Relaxed crystal structures

TbCoSi3 (I4mm), relaxed in r2SCAN:
{"group": "I4mm", "cell": {"a": 4.042, "c": 9.482}, "sites": [["Tb", "2a", 0, 0, 0], ["Co", "2a", 0, 0, 0.3435], ["Si", "2a", 0, 0, 0.5754], ["Si", "4b", 0, 0.5, 0.2423]]}

AcCoSi3 (I4mm), relaxed in r2SCAN:
{"group": "I4mm", "cell": {"a": 4.263, "c": 9.752}, "sites": [["Ac", "2a", 0, 0, 0], ["Co", "2a", 0, 0, 0.3461], ["Si", "2a", 0, 0, 0.5882], ["Si", "4b", 0, 0.5, 0.2466]]}

AcRhSi3 (I4mm), relaxed in PBEsol:
{"group": "I4mm", "cell": {"a": 4.321, "c": 9.874}, "sites": [["Ac", "2a", 0, 0, 0], ["Rh", "2a", 0, 0, 0.3491], ["Si", "2a", 0, 0, 0.5956], ["Si", "4b", 0, 0.5, 0.2422]]}

AcRhSi3 (Cmcm), relaxed in r2SCAN:
{"group": "Cmcm", "cell": {"a": 6.211, "b": 9.819, "c": 6.227}, "sites": [["Ac", "4c", 0, 0.7388, 0.25], ["Rh", "4c", 0, 0.1219, 0.25], ["Si", "4c", 0, 0.3763, 0.25], ["Si", "8e", 0.2232, 0, 0]]}

AcRhSi3 (C2/m), relaxed in r2SCAN:
{"group": "C2/m", "cell": {"a": 10.843, "b": 4.438, "c": 8.629, "beta": 114.23}, "sites": [["Ac", "2a", 0, 0, 0], ["Ac", "2c", 0, 0, 0.5], ["Rh", "4i", 0.365, 0, 0.1873], ["Si", "4i", 0.618, 0, 0.312], ["Si", "4i", 0.7534, 0, 0.1205], ["Si", "4i", 0.2499, 0, 0.3679]]}

AcRhSi3 (P4/nmm), relaxed in r2SCAN:
{"group": "P4/nmm", "origin": 2, "cell": {"a": 4.396, "c": 9.754}, "sites": [["Ac", "2c", 0.25, 0.25, 0.2549], ["Rh", "2c", 0.25, 0.25, 0.6217], ["Si", "2c", 0.25, 0.25, 0.8704], ["Si", "2a", 0.75, 0.25, 0], ["Si", "2b", 0.75, 0.25, 0.5]]}

AcRhSi3 (C2/m), relaxed in r2SCAN:
{"group": "C2/m", "cell": {"a": 10.887, "b": 4.371, "c": 17.527, "beta": 114.7}, "sites": [["Ac", "2a", 0, 0, 0], ["Ac", "2c", 0, 0, 0.5], ["Ac", "4i", 0.0171, 0, 0.2511], ["Rh", "4i", 0.3646, 0, 0.0924], ["Rh", "4i", 0.367, 0, 0.3381], ["Si", "4i", 0.6121, 0, 0.1484], ["Si", "4i", 0.7531, 0, 0.0625], ["Si", "4i", 0.2576, 0, 0.1864], ["Si", "4i", 0.6214, 0, 0.4082], ["Si", "4i", 0.7618, 0, 0.3044], ["Si", "4i", 0.2568, 0, 0.4319]]}

LaCoSi3 (C2/m), relaxed in r2SCAN:
{"group": "C2/m", "cell": {"a": 10.566, "b": 4.152, "c": 16.916, "beta": 114.94}, "sites": [["La", "2a", 0, 0, 0], ["La", "2c", 0, 0, 0.5], ["La", "4i", 0.019, 0, 0.2494], ["Co", "4i", 0.3628, 0, 0.092], ["Co", "4i", 0.368, 0, 0.3359], ["Si", "4i", 0.5989, 0, 0.1447], ["Si", "4i", 0.7555, 0, 0.06], ["Si", "4i", 0.2625, 0, 0.1862], ["Si", "4i", 0.6125, 0, 0.4055], ["Si", "4i", 0.768, 0, 0.3032], ["Si", "4i", 0.2608, 0, 0.4266]]}

AcRhSi3 (C2/m), relaxed in r2SCAN:
{"group": "C2/m", "cell": {"a": 10.891, "b": 4.359, "c": 26.26, "beta": 114.34}, "sites": [["Ac", "2a", 0, 0, 0], ["Ac", "2c", 0, 0, 0.5], ["Ac", "4i", 0.0169, 0, 0.1672], ["Ac", "4i", 0.0205, 0, 0.3338], ["Rh", "4i", 0.3631, 0, 0.0612], ["Rh", "4i", 0.3655, 0, 0.225], ["Rh", "4i", 0.3693, 0, 0.392], ["Si", "4i", 0.6103, 0, 0.0987], ["Si", "4i", 0.7525, 0, 0.0421], ["Si", "4i", 0.2551, 0, 0.1239], ["Si", "4i", 0.6137, 0, 0.2659], ["Si", "4i", 0.7595, 0, 0.2069], ["Si", "4i", 0.2629, 0, 0.291], ["Si", "4i", 0.6228, 0, 0.4391], ["Si", "4i", 0.7637, 0, 0.3693], ["Si", "4i", 0.2572, 0, 0.4543]]}

AcRhSi3 (Cmmm), relaxed in r2SCAN:
{"group": "Cmmm", "cell": {"a": 4.227, "b": 22.093, "c": 4.36}, "sites": [["Ac", "4j", 0, 0.3316, 0.5], ["Rh", "4i", 0, 0.1029, 0], ["Si", "4i", 0, 0.217, 0], ["Si", "4i", 0, 0.4473, 0], ["Si", "4j", 0, 0.0527, 0.5]]}
